Relaxed surfaces of NiBC2Y2 (P4/nmm)

Miller indices refer to the conventional cell with roughly a = 3.6 Å, c = 12.6 Å. A slab's termination, or an adsorbate's site, needn't be the most stable one. Unless it was free, the lattice is the bulk crystal's, which may come from another functional.

A (001) slab (2 B, 4 C, 2 Ni and 4 Y atoms), relaxed in r2SCAN:
12
Lattice="3.5697 0 0 0 3.5697 0 0 0 25.5497" pbc="T T F"
Y 0.892 0.892 7.71
C 2.677 2.677 7.819
C 0.892 0.892 10.208
Y 2.677 2.677 10.212
B 0.892 0.892 11.685
Ni 2.677 0.892 12.775
Ni 0.892 2.677 12.775
B 2.677 2.677 13.865
Y 0.892 0.892 15.338
C 2.677 2.677 15.342
C 0.892 0.892 17.731
Y 2.677 2.677 17.839
